Relaxed structures from a DFT study of (CH3)2NNH2 adsorbed on Ir(111)

They can include metastable forms and reference structures, such as a clean host or a free molecule. Learned potentials proposed many of the starting structures, and made any amorphous part.

A slab (C2H8Ir96N2), relaxed in rev-vdW-DF2 with the first 64 atoms held:
108
Lattice="10.9144 0 0 -5.4572 9.4522 0 0 0 27.5" pbc="T T F"
Ir 1.364 0.788 6
Ir 4.093 0.788 6
Ir 6.822 0.788 6
Ir 9.55 0.788 6
Ir 0 3.151 6
Ir 2.729 3.151 6
Ir 5.457 3.151 6
Ir 8.186 3.151 6
Ir -1.364 5.514 6
Ir 1.364 5.514 6
Ir 4.093 5.514 6
Ir 6.822 5.514 6
Ir -2.729 7.877 6
Ir 0 7.877 6
Ir 2.729 7.877 6
Ir 5.457 7.877 6
Ir 0 0 8.228
Ir 2.729 0 8.228
Ir 5.457 0 8.228
Ir 8.186 0 8.228
Ir -1.364 2.363 8.228
Ir 1.364 2.363 8.228
Ir 4.093 2.363 8.228
Ir 6.822 2.363 8.228
Ir -2.729 4.726 8.228
Ir 0 4.726 8.228
Ir 2.729 4.726 8.228
Ir 5.457 4.726 8.228
Ir -4.093 7.089 8.228
Ir -1.364 7.089 8.228
Ir 1.364 7.089 8.228
Ir 4.093 7.089 8.228
Ir 0 1.575 10.456
Ir 2.729 1.575 10.456
Ir 5.457 1.575 10.456
Ir 8.186 1.575 10.456
Ir -1.364 3.938 10.456
Ir 1.364 3.938 10.456
Ir 4.093 3.938 10.456
Ir 6.822 3.938 10.456
Ir -2.729 6.301 10.456
Ir 0 6.301 10.456
Ir 2.729 6.301 10.456
Ir 5.457 6.301 10.456
Ir -4.093 8.665 10.456
Ir -1.364 8.665 10.456
Ir 1.364 8.665 10.456
Ir 4.093 8.665 10.456
Ir 1.364 0.788 12.684
Ir 4.093 0.788 12.684
Ir 6.822 0.788 12.684
Ir 9.55 0.788 12.684
Ir 0 3.151 12.684
Ir 2.729 3.151 12.684
Ir 5.457 3.151 12.684
Ir 8.186 3.151 12.684
Ir -1.364 5.514 12.684
Ir 1.364 5.514 12.684
Ir 4.093 5.514 12.684
Ir 6.822 5.514 12.684
Ir -2.729 7.877 12.684
Ir 0 7.877 12.684
Ir 2.729 7.877 12.684
Ir 5.457 7.877 12.684
Ir 5.469 0.002 14.897
Ir -1.359 2.357 14.903
Ir 1.369 2.357 14.897
Ir 4.103 2.364 14.894
Ir 6.829 2.362 14.906
Ir -2.727 4.725 14.901
Ir 0.002 4.721 14.9
Ir 2.737 4.722 14.893
Ir 5.464 4.75 14.941
Ir -1.362 7.088 14.897
Ir 1.365 7.09 14.891
Ir 4.092 7.084 14.9
Ir 6.813 7.083 14.916
Ir -2.723 9.449 14.887
Ir 2.751 9.44 14.936
Ir 5.453 9.44 14.916
Ir 0.021 1.583 17.084
Ir 2.747 1.572 17.083
Ir 5.468 1.569 17.084
Ir 8.195 1.582 17.09
Ir -1.353 3.93 17.088
Ir 1.376 3.924 17.082
Ir 4.099 3.918 17.076
Ir 6.842 3.924 17.092
Ir -2.696 6.29 17.078
Ir 0.006 6.295 17.081
Ir 2.69 6.274 17.056
Ir -4.036 8.683 17.057
Ir -1.347 8.66 17.079
Ir 1.359 8.654 17.085
Ir 5.465 6.292 17.18
Ir 4.107 8.653 17.157
N 4.401 8.169 19.208
N 5.143 6.864 19.335
H 3.326 5.803 19.576
H -3.929 7.881 19.572
H 3.49 8.076 19.677
H 4.954 8.906 19.667
H 4.797 4.939 20.085
C 4.293 5.914 20.093
H 6.972 6.178 20.091
C 6.394 7.111 20.093
H 4.155 6.272 21.128
H 6.156 7.419 21.127

A slab (C2H8Ir96N2), relaxed in rev-vdW-DF2 with the first 64 atoms held:
108
Lattice="10.9144 0 0 -5.4572 9.4522 0 0 0 27.5" pbc="T T F"
Ir 1.364 0.788 6
Ir 4.093 0.788 6
Ir 6.822 0.788 6
Ir 9.55 0.788 6
Ir 0 3.151 6
Ir 2.729 3.151 6
Ir 5.457 3.151 6
Ir 8.186 3.151 6
Ir -1.364 5.514 6
Ir 1.364 5.514 6
Ir 4.093 5.514 6
Ir 6.822 5.514 6
Ir -2.729 7.877 6
Ir 0 7.877 6
Ir 2.729 7.877 6
Ir 5.457 7.877 6
Ir 0 0 8.228
Ir 2.729 0 8.228
Ir 5.457 0 8.228
Ir 8.186 0 8.228
Ir -1.364 2.363 8.228
Ir 1.364 2.363 8.228
Ir 4.093 2.363 8.228
Ir 6.822 2.363 8.228
Ir -2.729 4.726 8.228
Ir 0 4.726 8.228
Ir 2.729 4.726 8.228
Ir 5.457 4.726 8.228
Ir -4.093 7.089 8.228
Ir -1.364 7.089 8.228
Ir 1.364 7.089 8.228
Ir 4.093 7.089 8.228
Ir 0 1.575 10.456
Ir 2.729 1.575 10.456
Ir 5.457 1.575 10.456
Ir 8.186 1.575 10.456
Ir -1.364 3.938 10.456
Ir 1.364 3.938 10.456
Ir 4.093 3.938 10.456
Ir 6.822 3.938 10.456
Ir -2.729 6.301 10.456
Ir 0 6.301 10.456
Ir 2.729 6.301 10.456
Ir 5.457 6.301 10.456
Ir -4.093 8.665 10.456
Ir -1.364 8.665 10.456
Ir 1.364 8.665 10.456
Ir 4.093 8.665 10.456
Ir 1.364 0.788 12.684
Ir 4.093 0.788 12.684
Ir 6.822 0.788 12.684
Ir 9.55 0.788 12.684
Ir 0 3.151 12.684
Ir 2.729 3.151 12.684
Ir 5.457 3.151 12.684
Ir 8.186 3.151 12.684
Ir -1.364 5.514 12.684
Ir 1.364 5.514 12.684
Ir 4.093 5.514 12.684
Ir 6.822 5.514 12.684
Ir -2.729 7.877 12.684
Ir 0 7.877 12.684
Ir 2.729 7.877 12.684
Ir 5.457 7.877 12.684
Ir -1.361 2.361 14.901
Ir 1.371 2.367 14.903
Ir 4.096 2.367 14.904
Ir 6.826 2.361 14.901
Ir -2.725 4.724 14.899
Ir 0.009 4.727 14.899
Ir 2.733 4.734 14.917
Ir 5.456 4.727 14.9
Ir -4.091 7.087 14.898
Ir -1.358 7.089 14.9
Ir 1.381 7.081 14.927
Ir 4.085 7.08 14.928
Ir -5.453 9.447 14.894
Ir 0.003 9.449 14.897
Ir 2.733 9.444 14.899
Ir -2.725 9.451 14.899
Ir 0.01 1.567 17.085
Ir 2.74 1.562 17.083
Ir 5.471 1.567 17.083
Ir 8.199 1.57 17.085
Ir -1.357 3.931 17.082
Ir 1.36 3.915 17.079
Ir 4.121 3.912 17.082
Ir 6.839 3.933 17.083
Ir -2.716 6.296 17.083
Ir -0.014 6.297 17.08
Ir 5.496 6.299 17.08
Ir -4.081 8.66 17.082
Ir -1.354 8.661 17.083
Ir 1.368 8.681 17.081
Ir 4.112 8.68 17.079
Ir 2.741 6.297 17.197
H 1.448 4.137 19.398
H 4.02 4.127 19.38
N 2.746 6.545 19.373
H 1.92 7.136 19.543
H 3.576 7.133 19.538
C 1.528 4.739 20.344
C 3.954 4.726 20.331
H 0.648 5.396 20.398
H 4.844 5.371 20.38
N 2.746 5.518 20.383
H 1.53 4.048 21.197
H 3.95 4.029 21.179

A slab (C2H8Ir96N2), relaxed in rev-vdW-DF2 with the first 64 atoms held:
108
Lattice="10.9144 0 0 -5.4572 9.4522 0 0 0 27.5" pbc="T T F"
Ir 1.364 0.788 6
Ir 4.093 0.788 6
Ir 6.822 0.788 6
Ir 9.55 0.788 6
Ir 0 3.151 6
Ir 2.729 3.151 6
Ir 5.457 3.151 6
Ir 8.186 3.151 6
Ir -1.364 5.514 6
Ir 1.364 5.514 6
Ir 4.093 5.514 6
Ir 6.822 5.514 6
Ir -2.729 7.877 6
Ir 0 7.877 6
Ir 2.729 7.877 6
Ir 5.457 7.877 6
Ir 0 0 8.228
Ir 2.729 0 8.228
Ir 5.457 0 8.228
Ir 8.186 0 8.228
Ir -1.364 2.363 8.228
Ir 1.364 2.363 8.228
Ir 4.093 2.363 8.228
Ir 6.822 2.363 8.228
Ir -2.729 4.726 8.228
Ir 0 4.726 8.228
Ir 2.729 4.726 8.228
Ir 5.457 4.726 8.228
Ir -4.093 7.089 8.228
Ir -1.364 7.089 8.228
Ir 1.364 7.089 8.228
Ir 4.093 7.089 8.228
Ir 0 1.575 10.456
Ir 2.729 1.575 10.456
Ir 5.457 1.575 10.456
Ir 8.186 1.575 10.456
Ir -1.364 3.938 10.456
Ir 1.364 3.938 10.456
Ir 4.093 3.938 10.456
Ir 6.822 3.938 10.456
Ir -2.729 6.301 10.456
Ir 0 6.301 10.456
Ir 2.729 6.301 10.456
Ir 5.457 6.301 10.456
Ir -4.093 8.665 10.456
Ir -1.364 8.665 10.456
Ir 1.364 8.665 10.456
Ir 4.093 8.665 10.456
Ir 1.364 0.788 12.684
Ir 4.093 0.788 12.684
Ir 6.822 0.788 12.684
Ir 9.55 0.788 12.684
Ir 0 3.151 12.684
Ir 2.729 3.151 12.684
Ir 5.457 3.151 12.684
Ir 8.186 3.151 12.684
Ir -1.364 5.514 12.684
Ir 1.364 5.514 12.684
Ir 4.093 5.514 12.684
Ir 6.822 5.514 12.684
Ir -2.729 7.877 12.684
Ir 0 7.877 12.684
Ir 2.729 7.877 12.684
Ir 5.457 7.877 12.684
Ir 2.737 0.001 14.897
Ir 5.462 0.011 14.926
Ir 8.186 0 14.896
Ir -1.362 2.361 14.9
Ir 1.369 2.362 14.899
Ir 4.111 2.353 14.927
Ir 6.814 2.353 14.926
Ir -2.726 4.72 14.898
Ir 0.004 4.724 14.897
Ir 2.732 4.722 14.899
Ir 5.461 4.719 14.897
Ir -4.089 7.087 14.901
Ir -1.357 7.089 14.898
Ir 1.368 7.088 14.9
Ir 4.097 7.087 14.9
Ir -5.453 9.449 14.9
Ir 0.012 1.569 17.084
Ir 2.721 1.561 17.077
Ir 8.219 1.564 17.076
Ir -1.351 3.932 17.081
Ir 1.375 3.932 17.083
Ir 4.101 3.953 17.078
Ir 6.835 3.951 17.073
Ir -2.715 6.293 17.087
Ir 0.012 6.293 17.081
Ir 2.741 6.294 17.084
Ir 5.47 6.297 17.083
Ir -1.368 8.646 17.073
Ir 1.392 8.641 17.075
Ir -4.083 8.655 17.083
Ir 4.106 8.657 17.085
Ir 5.474 1.565 17.229
N 5.417 1.592 19.477
H 3.421 1.721 19.603
H 4.186 3.167 19.601
H 7.496 1.864 19.748
H 6.546 3.378 19.681
H -0.89 9.11 19.685
H 0.897 9.166 19.739
N 4.225 2.223 20.022
C 5.434 0.222 20.059
C 6.56 2.346 20.061
H 5.386 0.307 21.156
H 6.458 2.344 21.157

A slab (C2H8Ir96N2), relaxed in rev-vdW-DF2 with the first 64 atoms held:
108
Lattice="10.9144 0 0 -5.4572 9.4522 0 0 0 27.5" pbc="T T F"
Ir 1.364 0.788 6
Ir 4.093 0.788 6
Ir 6.822 0.788 6
Ir 9.55 0.788 6
Ir 0 3.151 6
Ir 2.729 3.151 6
Ir 5.457 3.151 6
Ir 8.186 3.151 6
Ir -1.364 5.514 6
Ir 1.364 5.514 6
Ir 4.093 5.514 6
Ir 6.822 5.514 6
Ir -2.729 7.877 6
Ir 0 7.877 6
Ir 2.729 7.877 6
Ir 5.457 7.877 6
Ir 0 0 8.228
Ir 2.729 0 8.228
Ir 5.457 0 8.228
Ir 8.186 0 8.228
Ir -1.364 2.363 8.228
Ir 1.364 2.363 8.228
Ir 4.093 2.363 8.228
Ir 6.822 2.363 8.228
Ir -2.729 4.726 8.228
Ir 0 4.726 8.228
Ir 2.729 4.726 8.228
Ir 5.457 4.726 8.228
Ir -4.093 7.089 8.228
Ir -1.364 7.089 8.228
Ir 1.364 7.089 8.228
Ir 4.093 7.089 8.228
Ir 0 1.575 10.456
Ir 2.729 1.575 10.456
Ir 5.457 1.575 10.456
Ir 8.186 1.575 10.456
Ir -1.364 3.938 10.456
Ir 1.364 3.938 10.456
Ir 4.093 3.938 10.456
Ir 6.822 3.938 10.456
Ir -2.729 6.301 10.456
Ir 0 6.301 10.456
Ir 2.729 6.301 10.456
Ir 5.457 6.301 10.456
Ir -4.093 8.665 10.456
Ir -1.364 8.665 10.456
Ir 1.364 8.665 10.456
Ir 4.093 8.665 10.456
Ir 1.364 0.788 12.684
Ir 4.093 0.788 12.684
Ir 6.822 0.788 12.684
Ir 9.55 0.788 12.684
Ir 0 3.151 12.684
Ir 2.729 3.151 12.684
Ir 5.457 3.151 12.684
Ir 8.186 3.151 12.684
Ir -1.364 5.514 12.684
Ir 1.364 5.514 12.684
Ir 4.093 5.514 12.684
Ir 6.822 5.514 12.684
Ir -2.729 7.877 12.684
Ir 0 7.877 12.684
Ir 2.729 7.877 12.684
Ir 5.457 7.877 12.684
Ir 5.464 0 14.898
Ir 8.189 -0.001 14.9
Ir -1.364 2.363 14.896
Ir 1.368 2.36 14.9
Ir 4.101 2.363 14.897
Ir 6.826 2.374 14.926
Ir 0.002 4.724 14.9
Ir 2.734 4.726 14.898
Ir 5.475 4.716 14.927
Ir 8.178 4.716 14.926
Ir -4.089 7.082 14.897
Ir -1.361 7.083 14.898
Ir 1.368 7.087 14.897
Ir 4.096 7.085 14.899
Ir -2.724 9.45 14.901
Ir -5.453 9.45 14.9
Ir 0.013 1.568 17.085
Ir 2.739 1.566 17.083
Ir 5.453 1.557 17.073
Ir 8.213 1.552 17.075
Ir -1.331 3.926 17.076
Ir 1.376 3.932 17.084
Ir 4.084 3.924 17.077
Ir -2.715 6.314 17.073
Ir 0.013 6.295 17.081
Ir 2.739 6.295 17.082
Ir 5.465 6.316 17.078
Ir -4.08 8.66 17.083
Ir -1.35 8.656 17.087
Ir 1.376 8.656 17.081
Ir 4.105 8.657 17.084
Ir 6.838 3.928 17.229
N 6.781 3.957 19.476
H 4.788 4.125 19.597
H 5.582 5.556 19.604
H 5.897 2.038 19.685
H 7.685 2.063 19.74
H -2.049 4.193 19.747
H -2.974 5.723 19.68
N 5.6 4.609 20.021
C 6.774 2.587 20.059
C 7.937 4.69 20.06
H 6.726 2.673 21.156
H 7.835 4.69 21.156
